Relaxed structures: amorphous SiO2/HfO2 with an oxide layer of 75% Ag and 25% Sc

Each slab has the added oxide between SiO2 below and HfO2 above. Learned potentials melted, quenched and relaxed it. DFT then relaxed only its middle, for up to 12 steps.

A slab (Ag6Hf24O102Sc2Si24), relaxed in r2SCAN:
158
Lattice="10.5 0 0 0 10.5 0 0 0 29" pbc="T T F"
O 3.676 7.601 5.344
O 3.082 10.198 5.478
O 2.122 2.226 5.641
O 2.661 4.949 5.635
O 5.307 5.463 5.56
O 0.123 4.007 5.836
Si 3.829 6.07 5.941
O 5.762 9.239 5.851
Si 4.127 9.036 6.023
O 0.396 0.261 6.069
O 7.866 4.524 6.093
O 7.292 7.121 6.085
O 8.358 9.813 6.148
Si 1.979 0.696 6.217
O 8.884 2.026 6.194
Si 1.704 3.715 6.198
Si 6.698 5.622 6.44
Si 9.169 3.607 6.518
Si 7.172 8.71 6.517
Si 9.377 0.523 6.646
O 3.804 6.419 7.524
O 4.008 9.13 7.64
O 2.336 0.606 7.812
O 1.901 3.538 7.8
O 6.119 5.39 7.992
O 9.402 3.874 8.104
O 7.287 8.563 8.151
O 9.405 0.626 8.273
O 8.967 6.445 8.387
Si 3.455 10.267 8.636
Si 4.685 5.792 8.715
Si 9.754 5.168 9.008
O 0.86 5.498 9.061
Si 8.414 7.812 9.062
O 4.608 0.813 9.158
Si 2.023 4.339 9.19
O 3.6 4.721 9.334
O 9.589 8.855 9.43
Si 9.684 10.451 9.694
O 5.042 6.76 9.948
O 2.904 9.451 9.916
O 9.168 4.759 10.423
O 0.56 0.218 10.486
O 1.561 3.486 10.491
O 7.826 7.332 10.491
O 8.599 0.618 10.66
Si 4.869 1.26 10.724
O 6.377 1.739 10.901
O 4.045 2.556 11.262
Si 3.323 9.362 11.484
Si 4.797 6.71 11.559
O 4.545 10.442 11.644
Si 7.738 1.486 11.695
O 3.677 7.837 11.89
Si 9.042 4.398 11.971
O 4.473 5.184 11.953
Si 0.795 0.26 12.1
O 8.316 2.949 12.13
Si 1.298 3.339 12.085
Si 7.682 7.128 12.086
O 6.104 7.131 12.388
O 2.095 9.853 12.409
O 1.047 1.805 12.485
Si 4.158 3.682 12.463
O 0.04 4.239 12.572
O 8.288 5.687 12.609
O 8.344 8.367 12.846
O 7.57 0.516 12.978
O 2.585 3.819 12.954
O 10.085 10.234 13.002
Si 8.586 9.829 13.519
O 5.123 3.206 13.643
Ag 4.627 1.362 14.532
Ag 2.31 2.888 15.131
O 8.437 9.749 15.093
Ag 6.737 3.257 15.163
O 4.188 10.119 15.454
Ag 9.897 8.038 15.849
Ag 9.25 1.195 15.878
Ag 6.494 10.43 16.244
O 1.24 1.122 16.275
O 0.789 3.857 16.419
O 8.31 3.342 16.549
O 1.407 8.56 16.5
Hf 2.61 10.142 16.583
O 8.557 6.548 16.818
Hf 9.678 4.82 16.926
Hf 1.159 2.259 17.977
O 3.017 1.061 18.067
O 6.356 1.143 18.211
O 9.677 1.154 18.167
O 6.299 8.924 18.339
O 3.091 9.075 18.333
O 2.822 3.519 18.432
O 6.128 6.439 18.355
Sc 1.151 7.831 18.385
O 9.7 8.801 18.411
O 9.803 3.603 18.549
O 6.293 3.657 18.469
O 0.042 6.06 18.528
Hf 7.936 7.635 18.5
Hf 7.983 2.396 18.639
Sc 4.63 2.381 18.748
O 2.756 6.527 18.713
Hf 4.549 7.58 18.929
O 1.113 1.033 19.757
Hf 9.811 10.3 19.785
Hf 2.934 4.89 19.903
Hf 6.316 5.062 19.893
O 8.132 6.206 19.899
Hf 6.359 10.314 19.884
Hf 2.836 10.398 19.916
Hf 9.783 4.957 20.034
O 4.595 0.946 20.147
O 8.071 0.975 20.115
O 4.62 6.182 20.345
O 8.022 8.946 20.337
O 1.141 8.972 20.273
O 4.59 3.694 20.383
O 8.076 3.7 20.373
O 4.619 8.934 20.417
O 1.114 4.114 20.454
O 2.846 10.155 22.048
O 6.346 10.158 22.043
O 9.837 10.157 22.045
O 2.848 4.907 22.053
O 6.35 4.909 22.055
O 9.839 4.908 22.056
O 2.85 2.378 22.241
O 6.347 2.381 22.247
O 9.845 2.381 22.244
O 2.849 7.628 22.244
O 6.352 7.627 22.247
O 9.848 7.627 22.244
Hf 1.099 3.494 22.533
Hf 4.599 3.494 22.535
Hf 8.096 3.497 22.538
Hf 1.098 8.742 22.53
Hf 4.601 8.741 22.528
Hf 8.098 8.743 22.528
Hf 2.848 0.905 23.631
Hf 6.347 0.903 23.631
Hf 9.844 0.907 23.63
Hf 2.849 6.157 23.636
Hf 6.35 6.156 23.641
Hf 9.848 6.158 23.64
O 1.099 4.86 24.008
O 4.599 4.86 24.01
O 8.095 4.861 24.018
O 1.091 10.11 24.001
O 4.6 10.107 24.001
O 8.093 10.11 24.002
O 4.596 2.05 24.061
O 1.099 2.05 24.054
O 8.096 2.052 24.061
O 1.099 7.303 24.059
O 4.599 7.302 24.058
O 8.101 7.305 24.063

A slab (Ag6Hf24O102Sc2Si24), relaxed in r2SCAN:
158
Lattice="10.5 0 0 0 10.5 0 0 0 28" pbc="T T F"
O 2.317 4.683 5.088
O 10.159 4.002 5.25
O 4.77 3.497 5.281
O 4.715 6.122 5.358
O 7.372 3.883 5.64
Si 3.841 4.795 5.68
O 1.594 2.268 5.861
Si 1.159 3.825 5.876
O 6.919 7.622 5.892
O 6.469 1.469 6.113
O 2.811 0.039 6.234
Si 6.066 3.047 6.164
Si 8.874 3.632 6.201
O 8.157 9.908 6.234
Si 5.41 7.195 6.368
O 4.389 8.449 6.436
O 8.982 2.022 6.495
O 9.612 7.793 6.648
Si 7.846 0.887 6.791
Si 8.081 8.376 6.776
Si 2.26 1.358 7.01
Si 3.17 9.232 7.127
O 3.602 4.779 7.279
O 1.856 8.238 7.294
O 1.033 4.197 7.463
O 8.996 4.578 7.524
O 5.712 3.369 7.736
O 3.384 2.216 7.822
Si 0.318 7.854 7.769
O 5.585 6.609 7.883
O 1.217 0.791 8.113
Si 4.162 3.597 8.221
O 7.567 8.204 8.335
O 7.768 0.681 8.376
Si 10.361 4.846 8.377
O 0.245 6.421 8.543
O 3.718 9.927 8.503
O 10.392 9.069 8.745
Si 6.704 6.994 9.006
Si 0.483 10.483 9.283
O 7.453 5.622 9.47
Si 8.264 1.337 9.774
O 7.94 2.936 9.768
O 3.935 3.849 9.793
O 9.855 0.954 9.911
O 10.44 4.291 9.886
Si 3.327 10.069 10.087
O 6.06 7.652 10.328
O 1.669 10.088 10.323
Si 7.511 4.334 10.486
O 3.975 0.847 10.709
O 3.618 8.569 10.736
O 7.508 0.659 11.003
O 4.114 6.045 11.079
O 6.079 4.206 11.224
Si 4.489 4.478 11.188
Ag 1.653 7.512 11.223
Si 4.75 7.518 11.245
Ag 2.167 2.057 11.309
Si 10.196 4.691 11.474
O 8.575 4.653 11.656
O 0.266 6.087 11.945
O 0.331 3.432 12.301
O 3.835 3.827 12.506
Si 7.651 0.16 12.551
Ag 5.043 1.622 12.558
O 5.064 7.742 12.794
O 6.169 10.045 12.795
O 8.923 9.726 12.872
Ag 10.352 7.645 13.429
O 1.212 1.292 13.512
O 8.002 1.375 13.57
Si 5.049 9.18 13.634
O 3.621 9.896 13.581
Si 0.793 2.874 13.784
Si 3.651 3.817 14.234
O 2.003 3.818 14.286
Hf 9.781 0.429 14.409
Ag 6.41 6.482 14.547
O 4.056 2.266 14.653
O 10.086 2.563 14.799
O 4.523 5.04 14.755
Sc 2.729 0.606 14.879
Ag 7.222 2.891 14.903
O 0.143 9.194 14.876
O 5.567 8.851 15.072
O 9.104 0.363 16.292
O 1.224 0.77 16.37
O 3.731 0.176 16.556
O 6.194 3.659 16.65
O 8.936 7.169 16.606
O 8.89 3.854 16.738
O 3.739 7.257 16.715
O 6.209 0.35 16.824
O 3.671 3.688 16.816
O 6.225 7.078 16.779
O 0.957 7.173 16.765
Hf 10.144 8.734 16.836
O 0.919 3.84 16.85
Hf 10.164 2.24 17.013
Hf 4.784 5.469 16.983
Hf 4.948 8.929 17.032
Hf 4.889 2 17.106
Sc 10.13 5.499 17.205
Hf 2.244 0.272 18.199
Hf 7.579 7.215 18.241
Hf 2.308 7.253 18.233
Hf 7.566 0.263 18.255
Hf 2.272 3.776 18.3
Hf 7.522 3.803 18.266
O 8.646 9.056 18.251
O 8.656 1.963 18.394
O 3.392 9.06 18.443
O 3.419 1.906 18.502
O 3.409 5.517 18.486
O 0.837 9.138 18.517
O 8.641 5.531 18.612
O 0.859 1.974 18.695
O 6.118 2.077 18.733
O 6.082 5.391 18.666
O 6.151 8.956 18.683
O 0.925 5.527 18.781
O 7.27 0.25 20.374
O 2.018 0.257 20.366
O 2.016 3.758 20.37
O 7.267 3.755 20.373
O 2.012 7.266 20.368
O 7.264 7.255 20.372
O 4.744 0.256 20.567
O 9.993 0.258 20.561
O 4.744 3.757 20.567
O 9.991 3.759 20.562
O 4.739 7.257 20.564
O 9.988 7.259 20.562
Hf 0.608 9.008 20.85
Hf 0.609 2.008 20.851
Hf 5.859 2.006 20.86
Hf 0.605 5.51 20.852
Hf 5.856 5.508 20.858
Hf 5.857 9.006 20.857
Hf 3.272 0.255 21.951
Hf 8.527 0.254 21.953
Hf 3.272 3.756 21.954
Hf 8.524 3.755 21.955
Hf 3.269 7.258 21.952
Hf 8.522 7.256 21.954
O 1.98 2.009 22.323
O 7.233 2.008 22.329
O 1.976 5.512 22.323
O 7.23 5.508 22.328
O 1.979 9.013 22.324
O 7.23 9.006 22.33
O 4.42 2.006 22.38
O 9.673 2.005 22.375
O 4.417 5.507 22.38
O 9.67 5.507 22.377
O 4.42 9.005 22.38
O 9.672 9.007 22.377

A slab (Ag6Hf24O102Sc2Si24), relaxed in r2SCAN:
158
Lattice="10.5 0 0 0 10.5 0 0 0 29" pbc="T T F"
O 1.498 8.148 5.416
O 4.139 8.991 5.545
O 9.318 9.075 5.518
O 3.448 6.298 5.836
O 6.758 9.815 5.785
Si 2.994 7.885 6.019
Si 0.307 8.926 6.207
O 0.81 10.486 6.31
Si 8.231 9.89 6.444
Si 5.265 9.789 6.471
O 5.073 0.924 6.646
O 8.931 0.849 6.835
O 4.364 3.748 6.876
O 0.397 2.699 7.088
Si 3.603 5.219 7.096
Si 0.012 1.104 7.198
Si 4.455 2.186 7.483
O 2.082 4.79 7.527
O 2.825 8.132 7.626
O 10.45 8.149 7.625
O 2.952 1.601 7.681
O 5.263 8.869 7.849
O 8.076 9.159 7.877
Si 1.056 3.74 8.197
O 4.382 6.175 8.204
O 8.307 6.559 8.296
Si 4.171 7.804 8.485
Si 9.045 8.014 8.455
O 0.596 0.721 8.697
O 5.297 2.321 8.882
Si 2.056 1.378 9.014
O 6.665 4.502 8.997
O 10.365 4.466 9.003
O 1.795 2.931 9.413
Si 7.561 5.773 9.53
Si 6.151 3.231 9.884
O 4.048 8.101 10.016
O 9.341 8.437 10.014
O 2.749 0.598 10.237
O 7.431 2.348 10.332
O 6.715 6.855 10.377
Si 10.053 4.469 10.557
O 8.624 5.207 10.642
O 0.797 5.284 11.127
O 9.043 0.45 11.18
O 9.861 2.978 11.218
O 5.271 3.627 11.208
Si 9.064 9.327 11.348
Si 8.566 1.98 11.409
O 3.38 6.206 11.634
Si 3.784 7.886 11.609
Si 3.163 0.336 11.789
Si 6.759 7.448 11.906
O 2.152 8.237 11.857
O 7.553 8.921 11.855
O 4.17 9.619 12.02
O 2.686 3.814 12.15
Si 2.104 5.369 12.092
O 4 1.613 12.339
Si 4.192 3.219 12.369
O 5.243 7.586 12.403
O 10.202 8.986 12.463
O 1.806 0.115 12.716
O 7.939 2.248 12.878
Si 1.277 9.031 12.949
Ag 1.025 2.34 13.042
O 7.568 6.578 12.968
Ag 9.688 6.361 13.21
Ag 6.125 10.399 13.235
O 1.359 5.747 13.461
Ag 6.368 5.046 13.767
O 4.66 3.632 13.863
O 1.542 8.421 14.407
Si 8.28 2.356 14.493
O 9.904 2.637 14.621
O 7.814 0.853 14.994
O 3.704 6.037 15.159
O 7.413 3.442 15.303
Hf 1.729 6.553 15.289
O 2.511 2.008 15.416
Ag 8.594 5.234 15.612
Hf 3.767 4.1 15.686
O 10.139 6.677 15.661
O 1.818 4.409 15.751
Ag 5.776 6.64 16.047
O 9.37 9.479 15.973
Hf 0.715 2.707 16.246
Si 8.495 0.242 16.387
O 4.727 2.446 16.896
O 3.69 9.738 16.94
Hf 3.293 1.09 16.977
O 9.421 1.542 16.954
Hf 9.907 7.958 17.187
O 1.531 6.901 17.32
O 4.604 4.912 17.43
O 7.396 10.258 17.463
O 0.205 4.004 17.649
O 7.887 7.477 17.638
O 1.578 1.564 17.848
O 0.819 9.354 17.802
O 7.755 4.688 17.937
Hf 6.072 3.555 18.037
O 4.465 7.524 17.972
Hf 2.646 8.47 18.235
Sc 6.215 8.539 18.287
Hf 9.125 3.087 18.563
O 7.29 2.161 18.695
O 9.939 6.94 19.026
Hf 1.039 5.59 19.283
Hf 8.077 6.151 19.339
Hf 0.673 0.241 19.351
Hf 4.349 5.929 19.369
Sc 7.878 0.356 19.474
O 6.233 6.881 19.58
O 2.552 6.985 19.649
O 9.783 1.707 19.695
O 2.653 4.478 19.686
O 2.479 9.808 19.73
O 5.743 4.286 19.776
O 6.281 9.69 19.813
O 9.537 9.652 19.763
O 9.582 4.575 19.865
O 0.858 0.402 21.465
O 4.343 0.394 21.459
O 7.863 0.396 21.464
O 4.36 5.647 21.463
O 7.841 5.65 21.465
O 0.86 5.651 21.46
O 4.353 3.118 21.646
O 0.854 3.128 21.662
O 7.848 3.124 21.652
O 0.858 8.374 21.652
O 4.357 8.37 21.654
O 7.86 8.374 21.662
Hf 2.606 4.241 21.943
Hf 6.098 4.243 21.947
Hf 9.601 4.239 21.945
Hf 2.607 9.492 21.945
Hf 6.106 9.485 21.944
Hf 9.61 9.493 21.951
Hf 0.855 1.655 23.049
Hf 4.351 1.654 23.041
Hf 7.851 1.657 23.043
Hf 0.858 6.907 23.043
Hf 4.356 6.903 23.047
Hf 7.855 6.903 23.049
O 2.602 0.363 23.421
O 6.101 0.363 23.407
O 9.608 0.365 23.422
O 2.608 5.614 23.415
O 6.101 5.611 23.425
O 9.603 5.614 23.411
O 2.608 2.805 23.471
O 6.098 2.804 23.471
O 9.597 2.804 23.471
O 2.606 8.056 23.473
O 6.105 8.053 23.474
O 9.611 8.053 23.474

A slab (Ag6Hf24O102Sc2Si24), relaxed in r2SCAN:
158
Lattice="10.5 0 0 0 10.5 0 0 0 29" pbc="T T F"
O 9.98 6.447 5.347
O 8.835 9.25 5.367
O 1.002 4.284 5.693
O 8.344 1.584 5.774
Si 9.176 7.733 5.985
O 4.013 0.08 6.148
O 3.7 4.014 6.11
O 8.813 4.104 6.088
O 5.351 8.254 6.141
O 2.123 1.965 6.213
Si 10.143 5.045 6.187
O 7.734 7.048 6.177
Si 8.335 0.041 6.296
O 6.27 3.27 6.359
Si 2.203 3.553 6.518
Si 7.845 2.907 6.609
O 1.362 9.98 6.572
O 6.756 10.362 6.636
O 5.545 5.747 6.728
Si 2.582 0.539 6.801
Si 5.262 9.753 6.764
Si 5.084 4.227 6.926
Si 6.294 7.138 6.858
O 10.095 8.07 7.282
O 9.394 0.018 7.551
Si 0.196 9.522 7.637
O 10.331 5.324 7.789
O 1.98 3.914 8.107
O 7.871 2.614 8.224
O 2.798 0.661 8.4
O 6.611 7.559 8.405
O 4.989 9.603 8.351
O 4.756 4.007 8.496
Si 0.583 4.335 8.836
O 10.26 2.956 9.009
O 0.914 9.46 9.086
Si 5.878 8.705 9.367
Si 8.808 2.641 9.587
Si 2.021 10.475 9.642
Ag 7.998 6.499 10.009
Si 4.723 4.404 10.077
O 7.042 9.549 10.082
O 8.596 1.183 10.221
O 0.576 5.025 10.272
O 4.955 7.91 10.383
O 3.588 5.518 10.529
O 5.919 5.435 10.627
O 1.508 1.118 10.703
O 8.727 3.784 10.761
O 2.765 9.606 10.811
O 4.711 3.073 10.981
Si 7.596 0.245 11.062
Si 4.738 6.526 11.2
O 6.324 1.126 11.527
Si 9.946 4.752 11.453
O 9.202 6.115 11.8
Si 2.323 0.295 11.889
Si 5.037 1.919 12.056
O 3.765 0.946 12.22
Ag 9.016 8.106 12.317
O 8.35 10.146 12.338
O 0.244 4.105 12.668
O 4.673 6.877 12.737
O 1.662 0.08 13.296
O 5.146 2.212 13.631
O 2.358 2.743 13.737
Si 0.967 3.53 14.02
Ag 0.813 8.709 14.206
O 6.795 8.721 14.302
Hf 4.986 8.067 14.377
Sc 7.918 10.302 14.354
O 10.336 2.447 14.523
O 3.957 9.734 14.549
Hf 3.212 1.092 14.574
O 7.194 1.451 15.111
Si 5.901 2.405 15.135
O 1.299 4.662 15.111
O 9.762 10.383 15.09
O 5.986 3.975 15.257
Ag 3.804 4.753 15.448
O 1.685 7.315 15.502
Si 10.463 1.243 15.587
Ag 7.865 4.845 15.605
O 1.623 1.136 15.924
O 4.921 6.936 15.91
O 4.68 1.677 16.019
O 9.455 5.951 16.449
Hf 1.033 5.961 16.67
Ag 2.019 9.199 16.748
O 9.889 1.692 17.035
O 3.067 5.659 17.636
O 0.608 3.932 17.748
O 6.72 5.645 17.836
O 6.899 8.126 17.842
O 3.215 2.806 17.946
O 6.668 2.871 17.889
Hf 4.9 6.833 17.912
Hf 1.361 2 18.033
Hf 8.471 6.795 18.002
O 10.483 7.574 18.049
O 3.663 8.423 18.054
Hf 4.912 1.637 18.298
Sc 8.244 1.564 18.284
O 6.492 0.389 18.393
O 0.995 0.104 18.499
O 3.829 0.192 19.209
O 8.84 10.353 19.168
Hf 6.746 4.269 19.322
Hf 3.136 4.424 19.346
O 8.66 5.349 19.387
Hf 0.036 9.111 19.361
Hf 7.062 9.299 19.424
O 4.914 5.393 19.487
Hf 10.411 4.385 19.567
Si 3.537 9.109 19.59
O 8.691 2.819 19.793
O 1.524 5.475 19.83
O 1.47 2.779 19.894
O 5.126 2.825 19.901
O 8.639 7.974 19.875
O 5.076 8.322 19.937
O 1.962 8.51 19.925
O 3.413 4.011 21.54
O 6.918 4.015 21.542
O 10.415 4.012 21.537
O 3.429 9.265 21.548
O 10.42 9.261 21.549
O 6.924 9.266 21.552
O 3.42 1.489 21.738
O 6.92 1.492 21.744
O 10.42 1.488 21.731
O 3.42 6.741 21.735
O 6.919 6.742 21.742
O 10.42 6.741 21.735
Hf 1.669 2.606 22.022
Hf 5.169 2.607 22.028
Hf 8.671 2.607 22.025
Hf 1.67 7.857 22.03
Hf 5.171 7.858 22.034
Hf 8.671 7.86 22.035
Hf 3.421 0.023 23.129
Hf 6.921 0.024 23.133
Hf 10.422 0.025 23.127
Hf 3.416 5.271 23.121
Hf 6.918 5.272 23.126
Hf 10.417 5.27 23.12
O 1.666 3.981 23.49
O 5.167 3.981 23.495
O 8.669 3.983 23.494
O 1.673 9.232 23.499
O 5.172 9.234 23.504
O 8.672 9.233 23.507
O 1.668 1.174 23.553
O 5.168 1.174 23.558
O 8.675 1.175 23.555
O 1.669 6.421 23.551
O 5.165 6.421 23.557
O 8.671 6.422 23.555

A slab (Ag6Hf24O102Sc2Si24), relaxed in r2SCAN:
158
Lattice="10.5 0 0 0 10.5 0 0 0 29" pbc="T T F"
O 6.786 10.088 5.458
O 1.712 0.873 5.586
O 9.535 0.22 5.663
O 4.285 0.281 5.651
O 4.627 8.132 5.717
O 7.779 2.079 6.017
O 3.583 2.873 6.01
O 4.343 5.45 5.965
O 2.183 6.984 6.032
Si 5.308 9.598 6.068
Si 8.001 0.454 6.196
Si 3.167 1.306 6.218
O 9.868 6.897 6.342
Si 0.483 0.132 6.398
Si 3.774 6.914 6.429
O 8.024 4.979 6.609
O 0.832 9.074 6.671
Si 4.42 4.039 6.792
Si 0.841 7.464 6.82
Si 7.532 3.424 6.941
O 5.934 3.531 6.999
Si 8.569 6.41 7.231
O 7.524 7.674 7.473
O 5.565 9.463 7.665
O 7.997 10.326 7.725
O 0.487 0.898 7.844
O 3.092 1.121 7.824
O 3.866 6.94 8.073
Si 7.041 9.083 8.227
O 8.294 2.97 8.292
O 3.903 4.361 8.307
O 1.005 6.893 8.344
O 9.058 6.115 8.742
Si 1.804 0.98 8.789
Si 3.947 5.738 9.18
Si 10.366 6.706 9.46
O 2.031 10.095 9.596
Si 7.915 2.345 9.812
O 6.88 8.823 9.82
O 6.572 1.594 9.945
O 1.692 2.183 9.864
O 5.361 5.913 9.989
O 10.239 8.171 10.179
O 9.237 1.396 10.315
O 2.857 5.627 10.373
O 0.252 5.684 10.636
O 4.429 9.635 10.701
O 8.142 3.596 10.933
Si 2.877 9.918 10.952
Si 5.919 9.136 11.071
Si 1.924 2.127 11.461
Si 5.641 6.147 11.564
Si 0.381 8.647 11.586
O 2.037 8.705 11.685
O 2.748 0.777 11.827
Si 9.702 1.084 11.801
O 2.806 3.386 11.929
Si 2.958 4.989 11.865
O 5.516 7.743 11.91
O 7.108 5.725 12.014
O 10.284 10.063 11.991
O 0.484 2.046 12.239
Si 0.23 5.871 12.231
O 6.71 9.952 12.183
Si 8.036 4.389 12.31
O 4.437 5.407 12.431
O 10.461 7.451 12.64
O 9.54 4.969 12.778
O 1.731 5.555 12.774
O 8.557 1.196 12.944
Si 7.346 0.222 13.438
Ag 4.027 8.656 13.634
O 7.513 3.72 13.661
O 6.178 0.952 14.27
Ag 5.481 3.894 14.542
O 8.035 9.672 14.503
Ag 1.267 0.937 14.672
Ag 6.732 7.774 14.734
O 3.184 10.452 14.654
Ag 9.513 7.484 14.857
Ag 8.636 4.704 15.206
Hf 4.746 0.535 15.578
O 5.718 6.02 15.568
O 10.431 9.302 15.995
Sc 8.931 0.103 16.114
O 10.144 1.729 16.088
O 5.357 9.196 16.139
O 4.762 2.494 16.193
O 10.092 5.804 16.282
Hf 5.894 5.841 17.419
O 7.385 0.218 17.507
O 7.004 4.025 17.648
O 1.963 7.495 17.644
O 1.994 0.511 17.666
O 7.226 7.477 17.662
Hf 0.799 9.239 17.724
Hf 0.491 2.009 17.845
O 4.81 0.573 17.856
O 1.358 3.957 17.852
Hf 0.524 5.948 17.889
Hf 5.477 2.612 18.009
Hf 5.858 9.187 18.032
O 4.435 4.46 18.201
O 4.731 7.262 18.25
O 9.963 0.148 18.324
O 10.068 7.834 18.549
O 9.404 2.521 18.936
O 9.488 5.483 19.144
Hf 3.239 0.506 19.293
Sc 8.264 0.646 19.267
Hf 2.817 3.904 19.291
Hf 8.145 3.995 19.315
Hf 8.31 7.335 19.31
Hf 3.121 7.642 19.32
O 4.141 2.332 19.509
O 4.361 9.312 19.528
O 6.914 2.261 19.709
O 2.049 5.799 19.73
O 7.285 9.189 19.72
O 1.83 9.27 19.72
O 1.68 2.159 19.751
O 6.98 5.752 19.773
O 2.957 0.491 21.419
O 8.206 0.488 21.417
O 2.957 3.994 21.419
O 8.208 3.99 21.416
O 2.958 7.493 21.418
O 8.207 7.489 21.416
O 0.429 0.492 21.614
O 5.678 0.49 21.612
O 0.429 3.99 21.615
O 5.679 3.989 21.613
O 0.429 7.492 21.613
O 5.678 7.489 21.612
Hf 1.541 2.241 21.902
Hf 6.791 2.24 21.898
Hf 1.542 5.743 21.902
Hf 6.792 5.74 21.899
Hf 1.543 9.242 21.901
Hf 6.791 9.24 21.899
Hf 4.205 0.489 23.003
Hf 9.456 0.489 23.003
Hf 4.206 3.99 23.004
Hf 9.454 3.989 23.002
Hf 4.205 7.489 23.002
Hf 9.454 7.489 23.002
O 0.1 2.239 23.426
O 2.908 2.243 23.377
O 5.35 2.239 23.425
O 8.157 2.242 23.374
O 0.098 5.74 23.424
O 2.908 5.746 23.378
O 5.35 5.739 23.424
O 8.158 5.741 23.375
O 0.1 9.24 23.426
O 2.908 9.242 23.377
O 5.351 9.239 23.422
O 8.157 9.24 23.374

A slab (Ag6Hf24O102Sc2Si24), relaxed in r2SCAN:
158
Lattice="10.5 0 0 0 10.5 0 0 0 28" pbc="T T F"
O 10.209 9.089 5.168
O 5.078 9.391 5.232
O 7.659 10.104 5.158
O 9.969 1.146 5.255
O 5.818 1.536 5.272
O 4.571 6.675 5.349
O 2.568 8.235 5.368
O 1.618 2.688 5.518
Si 6.171 0 5.734
O 4.926 4.071 5.719
Si 9.177 10.267 5.688
O 2.42 5.132 5.759
Si 4.148 8.184 5.822
O 7.561 3.459 5.907
Si 1.2 8.951 5.882
O 1.77 10.483 5.894
Si 0.911 1.338 6.024
Si 6.017 2.934 6.112
Si 4.015 5.354 6.137
Si 1.333 4.062 6.353
O 10.188 4.301 6.359
Si 8.727 3.839 6.996
O 0.701 8.116 7.186
O 9.097 10.41 7.328
O 6.209 0.022 7.364
O 4.386 8.223 7.445
O 0.667 1.459 7.624
O 5.759 2.565 7.682
O 4.184 5.686 7.746
O 1.819 3.884 7.874
O 8.077 5.046 7.858
O 8.884 2.545 7.97
Si 9.695 1.157 8.214
Si 5.887 1.155 8.473
Si 4.749 7.035 8.505
O 1.776 6.38 8.745
O 6.361 6.863 8.715
Si 0.97 7.788 8.721
O 4.39 0.806 9.1
Ag 2.419 1.895 9.216
Si 1.773 4.844 9.213
Si 7.324 5.633 9.198
O 10.067 7.648 9.416
O 1.778 9.045 9.36
O 9.639 0.804 9.78
O 6.59 4.352 9.773
O 4.069 7.229 9.93
O 6.513 0.898 9.963
O 2.871 4.178 10.261
O 0.576 4.659 10.329
O 8.156 6.37 10.398
Si 4.857 0.413 10.693
Si 9.204 7.536 10.777
O 2.965 0.355 10.928
Si 1.949 9.592 10.879
Ag 7.55 2.823 11.018
O 8.611 9.082 10.975
O 5.082 9.334 11.094
Si 9.482 10.433 11.172
Ag 5.265 4.803 11.352
Si 4.216 7.97 11.376
Si 1.699 4.281 11.536
O 0.525 10.01 11.525
O 2.674 8.44 11.763
O 4.967 1.364 12.021
O 10.076 7.173 12.062
O 8.899 0.87 12.364
O 1.274 3.003 12.378
O 2.256 5.451 12.466
O 4.7 6.92 12.463
Ag 2.533 0.842 13.015
O 4.657 3.699 13.182
Si 5.301 2.235 13.38
O 6.953 2.301 13.377
Ag 1.202 7.409 13.589
Ag 8.924 7.556 13.726
Si 8.327 1.499 13.797
Hf 3.825 5.557 13.839
O 9.387 2.576 14.413
Sc 0.978 2.904 14.413
O 4.733 1.522 14.733
O 5.55 5.749 14.819
O 1.763 1.201 14.933
O 7.992 0.447 14.955
O 2.696 4.153 14.97
O 2.953 7.051 14.957
O 8.13 4.972 15.122
O 7.623 7.538 15.327
Si 6.968 6.025 15.432
Hf 3.373 0.963 16.121
O 0.434 3.618 16.288
Hf 8.851 3.594 16.355
O 0.977 9.072 16.648
O 3.612 9.584 16.634
Hf 2.524 7.843 16.729
O 6.986 2.662 16.814
Hf 7.662 0.678 16.947
Hf 2.464 4.287 16.91
O 6.383 9.556 16.937
O 1.468 6.048 17.001
O 6.777 6.101 17.068
O 9.387 1.769 17.347
O 2.295 2.31 17.305
Hf 7.7 8.046 17.339
O 8.837 9.739 17.665
O 4.484 1.111 17.848
O 4.314 4.339 17.77
O 4.083 7.442 18.017
O 9.359 4.456 18.085
O 9.409 7.437 18.206
Hf 0.489 2.434 18.322
Sc 4.975 9.548 18.294
Hf 5.692 2.63 18.424
Hf 0.163 9.319 18.387
Hf 0.136 5.931 18.514
Hf 5.382 5.97 18.507
O 1.072 0.618 18.909
O 6.798 0.943 18.901
O 1.433 4.239 18.916
O 1.406 7.77 18.948
O 6.568 4.332 19.046
O 6.536 7.775 18.956
O 0.165 2.508 20.574
O 5.416 2.511 20.578
O 0.171 6.011 20.576
O 5.419 6.009 20.577
O 0.168 9.513 20.577
O 5.419 9.512 20.578
O 2.694 2.51 20.776
O 7.944 2.509 20.773
O 2.698 6.008 20.774
O 7.947 6.01 20.771
O 2.697 9.51 20.774
O 7.945 9.51 20.781
Hf 1.583 0.759 21.059
Hf 6.833 0.76 21.063
Hf 1.583 4.26 21.061
Hf 6.833 4.26 21.06
Hf 1.585 7.76 21.06
Hf 6.834 7.759 21.062
Hf 4.169 2.509 22.165
Hf 9.42 2.508 22.161
Hf 4.171 6.008 22.164
Hf 9.42 6.008 22.162
Hf 4.171 9.51 22.163
Hf 9.423 9.508 22.165
O 0.218 0.76 22.534
O 5.467 0.761 22.536
O 0.216 4.259 22.531
O 5.466 4.258 22.534
O 0.218 7.761 22.533
O 5.467 7.758 22.534
O 3.025 0.76 22.587
O 8.277 0.761 22.589
O 3.024 4.26 22.589
O 8.275 4.26 22.584
O 3.027 7.76 22.586
O 8.276 7.757 22.588
